Relaxed crystal structures

VBr2 (P-3m1), relaxed in r2SCAN+U+rVV10:
{"group": "P-3m1", "cell": {"a": 3.775, "c": 6.219}, "sites": [["V", "1a", 0, 0, 0], ["Br", "2d", "1/3", "2/3", 0.2415]]}

CsVBr3 (P63/mmc), relaxed in r2SCAN+U+rVV10:
{"group": "P6_3/mmc", "cell": {"a": 7.533, "c": 6.303}, "sites": [["V", "2a", 0, 0, 0], ["Cs", "2d", "1/3", "2/3", 0.75], ["Br", "6h", 0.1627, 0.3254, 0.25]]}

V2OBr2 (I4/mmm), relaxed in r2SCAN+U+rVV10:
{"group": "I4/mmm", "cell": {"a": 4.102, "c": 11.884}, "sites": [["V", "4c", 0, 0.5, 0], ["O", "2a", 0, 0, 0], ["Br", "4e", 0, 0, 0.3519]]}

TiVBr2Cl2 (P2/m), relaxed in r2SCAN+U+rVV10:
{"group": "P2/m", "cell": {"a": 6.415, "b": 3.773, "c": 6.095, "beta": 86.36}, "sites": [["Ti", "1a", 0, 0, 0], ["V", "1e", 0.5, 0.5, 0], ["Br", "2m", 0.3287, 0, 0.2559], ["Cl", "2n", 0.8162, 0.5, 0.2211]]}

NbVBr2Cl4 (C2), relaxed in r2SCAN+U+rVV10:
{"group": "C2", "cell": {"a": 6.186, "b": 10.784, "c": 6.354, "beta": 106.84}, "sites": [["V", "2a", 0, 0.155, 0], ["Nb", "2a", 0, 0.8233, 0], ["Cl", "4c", 0.2234, -0.0133, 0.2277], ["Br", "4c", 0.2588, 0.1573, 0.7417], ["Cl", "4c", 0.2531, 0.8174, 0.773]]}

VTcBr2Cl4 (C2), relaxed in r2SCAN+U+rVV10:
{"group": "C2", "cell": {"a": 6.173, "b": 10.569, "c": 6.305, "beta": 108.13}, "sites": [["V", "2a", 0, 0.155, 0], ["Tc", "2a", 0, 0.8249, 0], ["Cl", "4c", 0.2243, 0.9847, 0.2339], ["Br", "4c", 0.2606, 0.1609, 0.7467], ["Cl", "4c", 0.2473, 0.8202, 0.777]]}

CuVBr3 (Cmcm), relaxed in r2SCAN+U+rVV10:
{"group": "Cmcm", "cell": {"a": 11.204, "b": 7.035, "c": 6.471}, "sites": [["V", "4a", 0, 0, 0], ["Cu", "4c", 0, 0.6281, 0.25], ["Br", "4c", 0, 0.298, 0.25], ["Br", "8g", 0.1625, 0.8496, 0.25]]}

VReBr2Cl4 (C2), relaxed in r2SCAN+U+rVV10:
{"group": "C2", "cell": {"a": 6.179, "b": 10.599, "c": 6.309, "beta": 108.04}, "sites": [["V", "2a", 0, 0.155, 0], ["Re", "2a", 0, 0.8242, 0], ["Cl", "4c", 0.2237, 0.9834, 0.233], ["Br", "4c", 0.2616, 0.1606, 0.7463], ["Cl", "4c", 0.2468, 0.8205, 0.7769]]}

VOBr2 (Imm2), relaxed in r2SCAN+U+rVV10:
{"group": "Imm2", "cell": {"a": 3.623, "b": 12.618, "c": 3.718}, "sites": [["V", "2a", 0, 0, 0], ["O", "2a", 0, 0, 0.4393], ["Br", "4d", 0, 0.3606, 0.4277]]}

VTcBr2Cl4 (C2), relaxed in r2SCAN:
{"group": "C2", "cell": {"a": 6.222, "b": 10.522, "c": 6.56, "beta": 107.2}, "sites": [["V", "2a", 0, 0.155, 0], ["Tc", "2a", 0, 0.8317, 0], ["Cl", "4c", 0.2185, 0.9905, 0.2279], ["Br", "4c", 0.2619, 0.1656, 0.759], ["Cl", "4c", 0.2534, 0.8214, 0.7901]]}

VTcBr2Cl4 (C2), relaxed in r2SCAN+U+rVV10:
{"group": "C2", "cell": {"a": 6.062, "b": 10.82, "c": 6.227, "beta": 107.06}, "sites": [["V", "2a", 0, 0.169, 0], ["Tc", "2a", 0, 0.8288, 0], ["Br", "4c", 0.2364, 0.9927, 0.2491], ["Cl", "4c", 0.2639, 0.1758, 0.7666], ["Cl", "4c", 0.2475, 0.8256, 0.7674]]}

VTcBr2Cl4 (C2/m), relaxed in r2SCAN+U+rVV10:
{"group": "C2/m", "cell": {"a": 6.379, "b": 10.714, "c": 5.942, "beta": 88.62}, "sites": [["V", "2a", 0, 0, 0], ["Tc", "2c", 0, 0, 0.5], ["Br", "4i", 0.3248, 0, 0.251], ["Cl", "8j", 0.8566, 0.1541, 0.2616]]}

VTcBr2Cl4 (Cm), relaxed in r2SCAN+U+rVV10:
{"group": "Cm", "cell": {"a": 6.235, "b": 10.979, "c": 5.928, "beta": 91.5}, "sites": [["V", "2a", 0, 0, 0], ["Tc", "2a", 0.0036, 0, 0.4712], ["Cl", "2a", 0.3114, 0, 0.2464], ["Cl", "4b", 0.8418, 0.1522, 0.2363], ["Cl", "2a", 0.7065, 0, 0.7169], ["Br", "4b", 0.167, 0.1583, 0.7292]]}
